Relaxed structures from a DFT study of interstitial H at the coincidence interface of Pnma NiSi(010) with two sheets of graphene

They can include metastable forms and reference structures, such as a clean host or a free molecule. Learned potentials proposed many of the starting structures, and made any amorphous part.

A periodic cell (C84HNi65Si65), relaxed in r2SCAN+rVV10 with the first 58 atoms held:
215
Lattice="5.0979 5.5565 0 -10.1958 11.1131 0 0.3987 -1.5391 21.9629" pbc="T T T"
C 0.135 -0.316 16.065
C -0.919 0.656 16.063
C 1.834 1.535 16.065
C -0.594 2.065 16.065
C 0.781 2.507 16.068
C -3.021 2.595 16.069
C -1.647 3.036 16.068
C 3.533 3.387 16.069
C 1.106 3.917 16.067
C -1.322 4.446 16.077
C 2.48 4.359 16.07
C 0.053 4.889 16.073
C -3.749 4.976 16.093
C -2.375 5.417 16.093
C 2.805 5.77 16.07
C -4.802 5.947 16.101
C 0.378 6.3 16.075
C 1.752 6.742 16.068
C -2.049 6.828 16.102
C -0.675 7.27 16.094
C -4.477 7.357 16.11
C -3.103 7.799 16.105
C -6.905 7.886 16.104
C -5.531 8.328 16.111
C -0.35 8.68 16.095
C -7.959 8.858 16.09
C 1.024 9.122 16.084
C -2.778 9.209 16.11
C -5.206 9.739 16.106
C -1.403 9.651 16.106
C -3.831 10.181 16.111
C -7.634 10.268 16.077
C -6.26 10.71 16.086
C -1.078 11.061 16.106
C -8.687 11.239 16.065
C -3.506 11.59 16.111
C -2.132 12.033 16.112
C -5.935 12.12 16.08
C -4.56 12.562 16.097
C -6.988 13.09 16.068
C -4.235 13.972 16.084
C -5.289 14.943 16.072
Si -0.189 -0.457 19.531
Si -2.741 3.088 19.543
Si 2.358 3.109 19.535
Si -5.304 5.098 19.546
Si -0.199 5.089 19.543
Si -2.754 8.647 19.548
Si -7.851 8.66 19.534
Si -5.306 10.656 19.54
Ni 0.627 1.664 19.604
Ni -1.927 6.532 19.612
Ni 3.173 6.527 19.611
Ni -4.482 7.213 19.619
Ni 0.625 7.204 19.621
Ni -7.029 12.102 19.615
Ni -1.935 12.096 19.614
Ni -4.481 12.772 19.607
Si -3.167 4.692 0.839
Si -5.725 6.561 0.835
Si -0.616 6.552 0.847
Si -8.275 10.275 0.848
Si -3.176 10.251 0.832
Si -5.73 12.132 0.836
Si -0.614 1.011 0.854
Ni -2.299 2.506 0.88
Ni 0.251 3.205 0.882
Si 1.93 4.713 0.853
Ni -7.407 8.073 0.871
Ni -2.302 8.059 0.867
Ni 0.25 8.745 0.877
Ni -4.857 8.753 0.867
Ni -7.405 13.635 0.881
Ni -4.854 14.322 0.873
Si 1.197 1.938 2.538
Si -1.347 3.785 2.527
Ni -4.766 5.281 2.507
Ni 0.337 5.289 2.535
Ni -2.216 5.963 2.508
Ni 2.891 5.975 2.537
Si -3.909 7.457 2.497
Si 1.199 7.467 2.524
Si -1.358 9.336 2.51
Si -6.461 9.363 2.505
Ni -9.863 10.865 2.532
Ni -4.772 10.858 2.5
Ni -7.317 11.546 2.525
Ni -2.225 11.525 2.5
Si -3.909 13.038 2.508
Si -6.455 14.911 2.528
Ni -7.41 8.082 4.142
Ni -4.865 8.74 4.143
Si -3.189 10.234 4.14
Si -0.611 1.011 4.212
Ni -2.298 2.511 4.178
Ni 0.25 3.2 4.202
Si -3.167 4.696 4.181
Si 1.936 4.716 4.213
Si -0.639 6.546 4.192
Si -5.731 6.553 4.156
Ni -2.326 8.045 4.15
Ni 0.241 8.742 4.161
Si -8.269 10.283 4.195
Si -5.714 12.143 4.169
Ni -7.401 13.65 4.204
Ni -4.852 14.329 4.161
Ni -4.785 5.264 5.811
Ni 0.324 5.275 5.843
Si -3.945 7.458 5.835
Si 1.214 7.501 5.84
Si -1.393 9.325 5.808
Si -6.425 9.375 5.793
Ni -4.763 10.868 5.819
Ni -2.258 11.519 5.757
Ni -7.292 11.569 5.84
Si -3.903 13.076 5.845
Si 1.206 1.957 5.912
Si -1.37 3.772 5.879
Si 3.795 3.78 5.887
Ni -2.246 5.947 5.862
Ni 2.883 5.989 5.879
Ni -9.856 10.874 5.868
Si -5.884 6.469 7.405
Si -0.624 6.612 7.432
Ni -7.394 8.139 7.382
Ni -2.381 8.054 7.442
Ni 0.201 8.784 7.425
Si -3.185 10.205 7.438
Si 1.92 4.667 7.51
Ni -4.882 8.686 7.543
Si -8.223 10.278 7.511
Si -5.655 12.129 7.518
Ni -4.795 14.328 7.53
Si -0.646 1.043 7.558
Ni 2.846 2.526 7.554
Ni -2.347 2.583 7.558
Ni 0.231 3.177 7.6
Si -3.209 4.755 7.636
Ni 0.412 -0.242 9.044
Ni -5.043 5.184 9.012
Ni 0.359 5.337 8.971
Ni 2.818 6.038 8.998
Ni -2.1 6.161 9.082
Si -4.015 7.246 9.124
Ni -4.59 10.911 9.101
Ni -7.242 11.515 9.084
Si 1.234 1.849 9.163
Si -1.361 3.922 9.187
Si 3.694 4.021 9.166
Si 1.067 7.459 9.179
Si -6.407 9.473 9.207
Si -3.461 12.991 9.278
Si -1.122 8.528 9.398
Ni -6.287 7.284 9.506
Si -2.215 10.765 9.59
Ni -5.603 13.201 9.592
H -1.626 3.257 10.486
C 0.179 -0.24 12.697
C 0.503 1.17 12.707
C 1.878 1.612 12.703
C -1.924 1.699 12.729
C -0.549 2.142 12.726
C 2.202 3.022 12.703
C 3.576 3.466 12.696
C -0.225 3.552 12.741
C 1.149 3.994 12.719
C 3.902 4.875 12.701
C 1.474 5.404 12.723
C 2.849 5.846 12.712
C 0.422 6.375 12.747
C -6.535 9.372 12.739
C -5.16 9.814 12.748
C -8.963 9.901 12.702
C -7.588 10.344 12.713
C -4.836 11.224 12.737
C -7.265 11.753 12.702
C -5.89 12.194 12.703
C -3.138 13.076 12.748
C -5.565 13.606 12.69
C -4.189 14.049 12.713
C -2.977 2.671 12.753
C -2.652 4.081 12.767
C -1.277 4.523 12.763
C -3.704 5.052 12.769
C -0.953 5.932 12.759
C -3.38 6.461 12.774
C -2.006 6.903 12.773
C -5.807 6.99 12.772
C -4.432 7.432 12.774
C 0.746 7.784 12.758
C -6.86 7.963 12.756
C -1.682 8.313 12.78
C -4.108 8.842 12.769
C -0.306 8.756 12.775
C -2.734 9.284 12.783
C 0.018 10.165 12.775
C -2.409 10.695 12.779
C -1.033 11.137 12.783
C -3.463 11.668 12.763
Si 1.61 0.404 21.149
Si -0.928 2.229 21.148
Si -3.484 5.941 21.141
Si -6.043 7.803 21.146
Si -0.934 7.793 21.147
Si -3.491 11.51 21.144
Si -6.034 13.359 21.15
Ni -4.372 3.76 21.152
Ni 0.73 3.761 21.154
Ni -1.82 4.417 21.157
Ni 3.284 4.426 21.162
Si 1.618 5.941 21.15
Ni -9.471 9.33 21.156
Ni -4.38 9.326 21.153
Ni -6.926 9.987 21.152
Ni -1.828 9.98 21.153

A periodic cell (C84HNi65Si65), relaxed in r2SCAN+rVV10 with the first 58 atoms held:
215
Lattice="5.0979 5.5565 0 -10.1958 11.1131 0 0.3987 -1.5391 21.9629" pbc="T T T"
C 0.135 -0.316 16.065
C -0.919 0.656 16.063
C 1.834 1.535 16.065
C -0.594 2.065 16.065
C 0.781 2.507 16.068
C -3.021 2.595 16.069
C -1.647 3.036 16.068
C 3.533 3.387 16.069
C 1.106 3.917 16.067
C -1.322 4.446 16.077
C 2.48 4.359 16.07
C 0.053 4.889 16.073
C -3.749 4.976 16.093
C -2.375 5.417 16.093
C 2.805 5.77 16.07
C -4.802 5.947 16.101
C 0.378 6.3 16.075
C 1.752 6.742 16.068
C -2.049 6.828 16.102
C -0.675 7.27 16.094
C -4.477 7.357 16.11
C -3.103 7.799 16.105
C -6.905 7.886 16.104
C -5.531 8.328 16.111
C -0.35 8.68 16.095
C -7.959 8.858 16.09
C 1.024 9.122 16.084
C -2.778 9.209 16.11
C -5.206 9.739 16.106
C -1.403 9.651 16.106
C -3.831 10.181 16.111
C -7.634 10.268 16.077
C -6.26 10.71 16.086
C -1.078 11.061 16.106
C -8.687 11.239 16.065
C -3.506 11.59 16.111
C -2.132 12.033 16.112
C -5.935 12.12 16.08
C -4.56 12.562 16.097
C -6.988 13.09 16.068
C -4.235 13.972 16.084
C -5.289 14.943 16.072
Si -0.189 -0.457 19.531
Si -2.741 3.088 19.543
Si 2.358 3.109 19.535
Si -5.304 5.098 19.546
Si -0.199 5.089 19.543
Si -2.754 8.647 19.548
Si -7.851 8.66 19.534
Si -5.306 10.656 19.54
Ni 0.627 1.664 19.604
Ni -1.927 6.532 19.612
Ni 3.173 6.527 19.611
Ni -4.482 7.213 19.619
Ni 0.625 7.204 19.621
Ni -7.029 12.102 19.615
Ni -1.935 12.096 19.614
Ni -4.481 12.772 19.607
Si -0.615 1.014 0.85
Si -3.166 4.693 0.84
Si 1.928 4.717 0.85
Si -5.726 6.564 0.832
Si -0.616 6.553 0.847
Si -8.274 10.274 0.844
Si -3.173 10.253 0.831
Si -5.729 12.137 0.833
Ni -2.3 2.508 0.88
Ni 0.249 3.207 0.88
Ni -7.406 8.075 0.865
Ni -2.302 8.06 0.864
Ni 0.251 8.747 0.868
Ni -4.857 8.755 0.865
Ni -7.406 13.638 0.879
Ni -4.854 14.325 0.871
Si 1.193 1.943 2.538
Si -1.346 3.783 2.53
Ni -4.768 5.283 2.502
Ni 0.336 5.291 2.534
Ni -2.216 5.963 2.512
Ni 2.89 5.981 2.532
Si -3.909 7.459 2.493
Si 1.198 7.473 2.521
Si -1.356 9.338 2.503
Si -6.462 9.363 2.503
Ni -9.863 10.87 2.528
Ni -4.771 10.86 2.494
Ni -7.318 11.549 2.516
Ni -2.222 11.529 2.501
Si -3.902 13.044 2.505
Si -6.454 14.92 2.521
Ni -2.325 8.051 4.144
Ni -4.861 8.745 4.136
Si -3.184 10.236 4.136
Si -0.616 1.012 4.212
Ni -2.303 2.515 4.186
Ni 0.248 3.203 4.211
Si -3.175 4.693 4.173
Si 1.938 4.719 4.206
Si -5.729 6.558 4.154
Si -0.631 6.558 4.182
Ni -7.409 8.085 4.152
Ni 0.235 8.745 4.162
Si -8.27 10.285 4.185
Si -5.709 12.148 4.158
Ni -7.396 13.653 4.189
Ni -4.852 14.335 4.155
Ni -4.789 5.264 5.808
Ni 0.325 5.287 5.831
Ni -2.246 5.964 5.827
Si -3.945 7.465 5.831
Si 1.205 7.504 5.848
Si -1.39 9.314 5.816
Si -6.415 9.388 5.783
Ni -4.756 10.872 5.808
Ni -2.256 11.517 5.758
Ni -7.293 11.574 5.822
Si -3.908 13.077 5.841
Si 1.215 1.955 5.888
Si -1.38 3.785 5.886
Si 3.788 3.792 5.875
Ni 2.876 5.997 5.877
Ni -9.855 10.877 5.872
Si -5.883 6.465 7.41
Ni -7.383 8.143 7.354
Ni 0.207 8.771 7.446
Si -3.177 10.205 7.445
Si -0.666 1.041 7.544
Ni 2.825 2.547 7.529
Ni 0.236 3.199 7.542
Si 1.911 4.707 7.533
Si -0.628 6.579 7.457
Ni -2.376 8.039 7.456
Ni -4.874 8.69 7.547
Si -8.214 10.297 7.515
Si -5.683 12.134 7.486
Ni -4.793 14.335 7.532
Ni -2.349 2.6 7.593
Si -3.239 4.801 7.598
Ni 0.399 -0.239 9.042
Ni -5.043 5.188 9.024
Ni 0.351 5.319 9.037
Ni 2.836 6.058 9.048
Si 1.169 1.849 9.118
Si -1.403 3.964 9.143
Ni -2.118 6.161 9.124
Si -4.025 7.255 9.149
Ni -4.598 10.917 9.077
Si 3.688 4.025 9.165
Si 1.064 7.462 9.213
Si -6.435 9.467 9.155
Ni -7.259 11.539 9.151
Si -3.453 13.005 9.252
Si -1.133 8.534 9.404
Ni -6.295 7.287 9.508
Ni -5.6 13.2 9.546
Si -2.219 10.768 9.592
H -6.46 12.205 10.411
C 0.19 -0.32 12.734
C 0.515 1.089 12.727
C -1.913 1.619 12.704
C -0.538 2.061 12.709
C 2.214 2.941 12.733
C 3.589 3.385 12.748
C -0.214 3.471 12.711
C 1.161 3.913 12.713
C -2.641 4 12.723
C -1.266 4.442 12.72
C 3.913 4.794 12.727
C -3.693 4.972 12.742
C 1.485 5.323 12.708
C 2.86 5.765 12.707
C -0.942 5.852 12.73
C 0.432 6.294 12.721
C -1.995 6.823 12.749
C 0.757 7.704 12.73
C 2.132 8.147 12.716
C 1.89 1.532 12.752
C -3.369 6.381 12.756
C -5.796 6.911 12.782
C -4.421 7.353 12.774
C -6.849 7.883 12.787
C -1.671 8.233 12.767
C -0.295 8.676 12.755
C -4.097 8.763 12.782
C -2.723 9.204 12.787
C -6.525 9.293 12.786
C -5.15 9.735 12.788
C -8.953 9.822 12.758
C 0.029 10.086 12.759
C -7.578 10.265 12.778
C -2.399 10.616 12.793
C -4.826 11.146 12.802
C -1.022 11.058 12.785
C -3.452 11.589 12.803
C -7.254 11.674 12.787
C -5.878 12.116 12.807
C -3.127 12.997 12.794
C -5.554 13.526 12.781
C -4.179 13.969 12.779
Si 1.609 0.405 21.148
Si -0.929 2.23 21.147
Si -3.485 5.941 21.14
Si 1.619 5.94 21.147
Si -6.042 7.805 21.143
Si -0.935 7.796 21.144
Si -3.491 11.511 21.143
Si -6.034 13.361 21.148
Ni -4.371 3.76 21.152
Ni 0.729 3.761 21.153
Ni -1.819 4.417 21.158
Ni 3.285 4.428 21.158
Ni -9.471 9.331 21.155
Ni -4.38 9.327 21.155
Ni -6.926 9.989 21.152
Ni -1.828 9.982 21.15

A periodic cell (C84HNi65Si65), relaxed in r2SCAN+rVV10 with the first 58 atoms held:
215
Lattice="5.0979 5.5565 0 -10.1958 11.1131 0 0.3987 -1.5391 21.9629" pbc="T T T"
C 0.135 -0.316 16.065
C -0.919 0.656 16.063
C 1.834 1.535 16.065
C -0.594 2.065 16.065
C 0.781 2.507 16.068
C -3.021 2.595 16.069
C -1.647 3.036 16.068
C 3.533 3.387 16.069
C 1.106 3.917 16.067
C -1.322 4.446 16.077
C 2.48 4.359 16.07
C 0.053 4.889 16.073
C -3.749 4.976 16.093
C -2.375 5.417 16.093
C 2.805 5.77 16.07
C -4.802 5.947 16.101
C 0.378 6.3 16.075
C 1.752 6.742 16.068
C -2.049 6.828 16.102
C -0.675 7.27 16.094
C -4.477 7.357 16.11
C -3.103 7.799 16.105
C -6.905 7.886 16.104
C -5.531 8.328 16.111
C -0.35 8.68 16.095
C -7.959 8.858 16.09
C 1.024 9.122 16.084
C -2.778 9.209 16.11
C -5.206 9.739 16.106
C -1.403 9.651 16.106
C -3.831 10.181 16.111
C -7.634 10.268 16.077
C -6.26 10.71 16.086
C -1.078 11.061 16.106
C -8.687 11.239 16.065
C -3.506 11.59 16.111
C -2.132 12.033 16.112
C -5.935 12.12 16.08
C -4.56 12.562 16.097
C -6.988 13.09 16.068
C -4.235 13.972 16.084
C -5.289 14.943 16.072
Si -0.189 -0.457 19.531
Si -2.741 3.088 19.543
Si 2.358 3.109 19.535
Si -5.304 5.098 19.546
Si -0.199 5.089 19.543
Si -2.754 8.647 19.548
Si -7.851 8.66 19.534
Si -5.306 10.656 19.54
Ni 0.627 1.664 19.604
Ni -1.927 6.532 19.612
Ni 3.173 6.527 19.611
Ni -4.482 7.213 19.619
Ni 0.625 7.204 19.621
Ni -7.029 12.102 19.615
Ni -1.935 12.096 19.614
Ni -4.481 12.772 19.607
Si -3.164 4.694 0.843
Si -5.724 6.563 0.834
Si -0.615 6.552 0.85
Si -8.275 10.274 0.844
Si -3.172 10.251 0.832
Si -5.729 12.138 0.834
Si -0.615 1.015 0.851
Ni -2.3 2.509 0.881
Ni 0.249 3.208 0.883
Si 1.928 4.719 0.853
Ni -7.405 8.075 0.865
Ni -2.301 8.059 0.866
Ni 0.252 8.746 0.872
Ni -4.856 8.753 0.867
Ni -7.406 13.639 0.88
Ni -4.854 14.326 0.872
Si 1.193 1.945 2.54
Si -1.345 3.781 2.535
Ni -4.767 5.281 2.505
Ni 0.337 5.291 2.539
Ni -2.215 5.961 2.518
Ni 2.891 5.983 2.537
Si -3.907 7.457 2.494
Si 1.2 7.475 2.527
Si -1.354 9.336 2.507
Si -6.461 9.363 2.504
Ni -9.863 10.872 2.529
Ni -4.77 10.86 2.494
Ni -7.319 11.549 2.515
Ni -2.221 11.528 2.499
Si -3.901 13.044 2.505
Si -6.455 14.922 2.522
Ni -2.324 8.05 4.149
Ni -4.859 8.743 4.135
Si -3.179 10.234 4.134
Si -0.613 1.014 4.217
Ni -2.299 2.515 4.197
Ni 0.252 3.204 4.217
Si -3.174 4.691 4.179
Si 1.94 4.723 4.212
Si -5.731 6.555 4.157
Si -0.629 6.557 4.189
Ni -7.408 8.085 4.151
Ni 0.236 8.743 4.169
Si -8.271 10.286 4.185
Si -5.712 12.15 4.153
Ni -7.397 13.656 4.192
Ni -4.853 14.337 4.153
Ni -4.792 5.263 5.813
Ni 0.329 5.286 5.84
Ni -2.247 5.964 5.833
Si -3.947 7.464 5.834
Si -1.397 9.315 5.824
Si -6.411 9.387 5.778
Ni -4.753 10.871 5.795
Ni -2.259 11.513 5.764
Ni -7.291 11.574 5.821
Si -3.906 13.075 5.832
Si 1.221 1.96 5.9
Si -1.371 3.783 5.897
Si 3.788 3.794 5.881
Ni 2.881 5.998 5.889
Si 1.208 7.504 5.856
Ni -9.853 10.881 5.877
Ni -7.38 8.132 7.34
Si -5.891 6.447 7.421
Ni 2.842 2.545 7.549
Si 1.915 4.708 7.543
Si -0.63 6.583 7.462
Ni -2.384 8.042 7.463
Ni -4.879 8.69 7.548
Ni 0.204 8.772 7.451
Si -3.199 10.216 7.469
Si -8.206 10.291 7.508
Si -5.672 12.14 7.463
Ni -4.789 14.336 7.519
Si -0.649 1.042 7.564
Ni -2.342 2.599 7.599
Ni 0.252 3.191 7.57
Si -3.236 4.796 7.602
Ni 0.422 -0.248 9.049
Ni -5.031 5.181 9.033
Ni 0.351 5.326 9.041
Si 1.22 1.844 9.147
Si -1.396 3.966 9.146
Ni 2.837 6.067 9.051
Ni -2.12 6.16 9.127
Ni -4.669 10.948 9.13
Ni -7.235 11.508 9.149
Si 3.685 4.038 9.182
Si -4.028 7.255 9.152
Si 1.063 7.467 9.217
Si -6.451 9.427 9.154
Si -3.441 13.022 9.243
Si -1.139 8.532 9.41
Ni -6.297 7.262 9.52
Ni -5.583 13.216 9.541
Si -2.227 10.757 9.589
H -5.941 11.792 10.222
C 0.186 -0.326 12.718
C 0.51 1.084 12.713
C 1.885 1.527 12.731
C -1.918 1.614 12.7
C -0.542 2.056 12.702
C 2.209 2.937 12.719
C 3.584 3.38 12.729
C -0.218 3.466 12.707
C 1.156 3.908 12.706
C -2.646 3.995 12.724
C -1.271 4.437 12.719
C 3.909 4.789 12.714
C -3.698 4.966 12.744
C 1.48 5.318 12.704
C -0.947 5.846 12.73
C 2.856 5.76 12.7
C 0.428 6.289 12.72
C 0.753 7.699 12.731
C 2.128 8.142 12.716
C -8.957 9.816 12.739
C -3.374 6.376 12.758
C -1.999 6.817 12.751
C -5.8 6.905 12.781
C -4.425 7.348 12.775
C -6.853 7.878 12.78
C -1.675 8.228 12.769
C -0.299 8.67 12.758
C -4.101 8.758 12.781
C -2.728 9.199 12.788
C -6.529 9.288 12.774
C -5.154 9.73 12.781
C 0.025 10.081 12.761
C -7.582 10.259 12.756
C -2.403 10.61 12.792
C -4.83 11.14 12.791
C -1.027 11.052 12.785
C -3.456 11.583 12.796
C -7.258 11.669 12.759
C -5.883 12.111 12.78
C -3.131 12.992 12.783
C -5.559 13.521 12.754
C -4.183 13.964 12.759
Si 1.609 0.406 21.149
Si -0.928 2.23 21.148
Si -3.484 5.941 21.141
Si 1.618 5.941 21.148
Si -6.042 7.805 21.143
Si -0.934 7.794 21.145
Si -3.491 11.511 21.143
Si -6.034 13.361 21.148
Ni -4.37 3.76 21.154
Ni 0.729 3.761 21.154
Ni -1.819 4.417 21.159
Ni 3.284 4.428 21.159
Ni -9.471 9.332 21.156
Ni -4.379 9.327 21.156
Ni -6.927 9.989 21.152
Ni -1.827 9.981 21.152

A periodic cell (C84HNi65Si65), relaxed in r2SCAN+rVV10 with the first 58 atoms held:
215
Lattice="5.0979 5.5565 0 -10.1958 11.1131 0 0.3987 -1.5391 21.9629" pbc="T T T"
C 0.135 -0.316 16.065
C -0.919 0.656 16.063
C 1.834 1.535 16.065
C -0.594 2.065 16.065
C 0.781 2.507 16.068
C -3.021 2.595 16.069
C -1.647 3.036 16.068
C 3.533 3.387 16.069
C 1.106 3.917 16.067
C -1.322 4.446 16.077
C 2.48 4.359 16.07
C 0.053 4.889 16.073
C -3.749 4.976 16.093
C -2.375 5.417 16.093
C 2.805 5.77 16.07
C -4.802 5.947 16.101
C 0.378 6.3 16.075
C 1.752 6.742 16.068
C -2.049 6.828 16.102
C -0.675 7.27 16.094
C -4.477 7.357 16.11
C -3.103 7.799 16.105
C -6.905 7.886 16.104
C -5.531 8.328 16.111
C -0.35 8.68 16.095
C -7.959 8.858 16.09
C 1.024 9.122 16.084
C -2.778 9.209 16.11
C -5.206 9.739 16.106
C -1.403 9.651 16.106
C -3.831 10.181 16.111
C -7.634 10.268 16.077
C -6.26 10.71 16.086
C -1.078 11.061 16.106
C -8.687 11.239 16.065
C -3.506 11.59 16.111
C -2.132 12.033 16.112
C -5.935 12.12 16.08
C -4.56 12.562 16.097
C -6.988 13.09 16.068
C -4.235 13.972 16.084
C -5.289 14.943 16.072
Si -0.189 -0.457 19.531
Si -2.741 3.088 19.543
Si 2.358 3.109 19.535
Si -5.304 5.098 19.546
Si -0.199 5.089 19.543
Si -2.754 8.647 19.548
Si -7.851 8.66 19.534
Si -5.306 10.656 19.54
Ni 0.627 1.664 19.604
Ni -1.927 6.532 19.612
Ni 3.173 6.527 19.611
Ni -4.482 7.213 19.619
Ni 0.625 7.204 19.621
Ni -7.029 12.102 19.615
Ni -1.935 12.096 19.614
Ni -4.481 12.772 19.607
Si -3.166 4.692 0.839
Si 1.932 4.714 0.85
Si -5.726 6.563 0.833
Si -0.616 6.554 0.845
Si -8.274 10.274 0.847
Si -3.177 10.251 0.831
Si -5.727 12.132 0.834
Si -0.612 1.012 0.852
Ni -2.298 2.507 0.875
Ni 0.253 3.205 0.882
Ni -7.407 8.073 0.873
Ni -2.304 8.059 0.864
Ni 0.25 8.747 0.867
Ni -4.858 8.754 0.864
Ni -7.403 13.635 0.879
Ni -4.853 14.323 0.873
Si 1.199 1.94 2.538
Si -1.346 3.782 2.526
Ni -4.769 5.282 2.502
Ni 0.338 5.29 2.529
Ni -2.217 5.963 2.51
Ni 2.892 5.98 2.53
Si -3.914 7.459 2.496
Si 1.201 7.472 2.517
Si -1.359 9.338 2.503
Si -6.458 9.364 2.505
Ni -9.859 10.868 2.533
Ni -4.771 10.857 2.499
Ni -7.314 11.546 2.521
Ni -2.226 11.524 2.5
Si -3.91 13.037 2.508
Si -6.449 14.916 2.523
Ni -2.327 8.049 4.142
Ni -7.408 8.08 4.138
Si -3.192 10.234 4.143
Si -0.613 1.02 4.204
Ni -2.3 2.514 4.185
Ni 0.253 3.206 4.203
Si -3.172 4.69 4.169
Si 1.945 4.718 4.201
Si -5.734 6.551 4.156
Si -0.63 6.559 4.175
Ni -4.868 8.739 4.15
Ni 0.237 8.744 4.156
Si -8.263 10.284 4.196
Si -5.712 12.135 4.173
Ni -7.393 13.65 4.191
Ni -4.848 14.329 4.162
Ni -4.787 5.254 5.804
Ni 0.331 5.287 5.818
Ni -2.241 5.957 5.823
Si -3.943 7.452 5.83
Si 1.206 7.503 5.843
Si -1.383 9.302 5.814
Si -6.431 9.364 5.806
Ni -4.761 10.858 5.833
Ni -2.255 11.508 5.767
Ni -7.29 11.568 5.848
Si -3.899 13.064 5.834
Si 1.228 1.963 5.893
Si -1.37 3.785 5.881
Si 3.779 3.795 5.874
Ni 2.88 6.001 5.875
Ni -9.86 10.888 5.855
Si -5.874 6.473 7.402
Ni -2.367 8.015 7.447
Ni -7.413 8.137 7.403
Ni 0.212 8.762 7.446
Si -3.158 10.165 7.429
Si -0.645 1.075 7.532
Ni 0.256 3.21 7.545
Si 1.914 4.723 7.53
Si -0.614 6.566 7.457
Ni -4.88 8.667 7.544
Si -8.239 10.271 7.505
Si -5.656 12.143 7.506
Ni -4.82 14.342 7.472
Ni -2.343 2.605 7.583
Ni 2.847 2.554 7.57
Si -3.237 4.801 7.602
Ni 0.398 -0.196 9.01
Ni -5.068 5.167 9.014
Ni 0.366 5.323 9.048
Ni 2.858 6.068 9.039
Ni -4.584 10.857 9.029
Si -1.385 3.962 9.134
Si 3.711 4.033 9.15
Ni -2.108 6.16 9.128
Si -4.031 7.229 9.145
Ni -7.264 11.528 9.059
Si 1.216 1.887 9.164
Si 1.084 7.466 9.211
Si -6.418 9.47 9.197
Si -3.467 12.894 9.24
Si -1.132 8.504 9.403
Ni -6.299 7.267 9.508
Si -2.229 10.729 9.622
Ni -5.612 13.194 9.588
H -4.303 13.663 10.413
C 0.148 -0.36 12.73
C 0.473 1.05 12.717
C 1.848 1.492 12.729
C -1.955 1.579 12.702
C -0.58 2.021 12.704
C 2.171 2.902 12.72
C 3.546 3.346 12.739
C -0.256 3.431 12.707
C 1.119 3.873 12.707
C -2.683 3.96 12.724
C -1.308 4.403 12.719
C 3.871 4.755 12.724
C -3.735 4.932 12.746
C 1.443 5.283 12.706
C 2.818 5.726 12.704
C -0.984 5.812 12.73
C 0.39 6.254 12.72
C 0.715 7.664 12.732
C 2.09 8.107 12.717
C -7.296 11.634 12.747
C -3.411 6.341 12.759
C -2.037 6.783 12.752
C -5.838 6.871 12.788
C -4.463 7.313 12.778
C -6.891 7.844 12.794
C -1.713 8.193 12.769
C -0.337 8.636 12.759
C -4.139 8.723 12.782
C -2.765 9.164 12.788
C -6.566 9.254 12.781
C -5.191 9.695 12.78
C -8.994 9.782 12.764
C -0.012 10.046 12.764
C -7.619 10.225 12.762
C -2.44 10.575 12.796
C -1.064 11.018 12.792
C -4.867 11.105 12.783
C -3.494 11.549 12.804
C -5.92 12.077 12.764
C -3.168 12.958 12.809
C -5.596 13.488 12.771
C -4.22 13.93 12.8
Si 1.61 0.404 21.148
Si -0.927 2.231 21.146
Si -3.485 5.941 21.14
Si 1.618 5.939 21.146
Si -6.043 7.803 21.145
Si -0.936 7.795 21.145
Si -3.49 11.511 21.144
Si -6.032 13.36 21.148
Ni -4.371 3.76 21.152
Ni 0.73 3.76 21.155
Ni -1.82 4.417 21.157
Ni 3.286 4.427 21.158
Ni -9.469 9.331 21.155
Ni -4.381 9.326 21.151
Ni -6.926 9.988 21.152
Ni -1.828 9.981 21.153
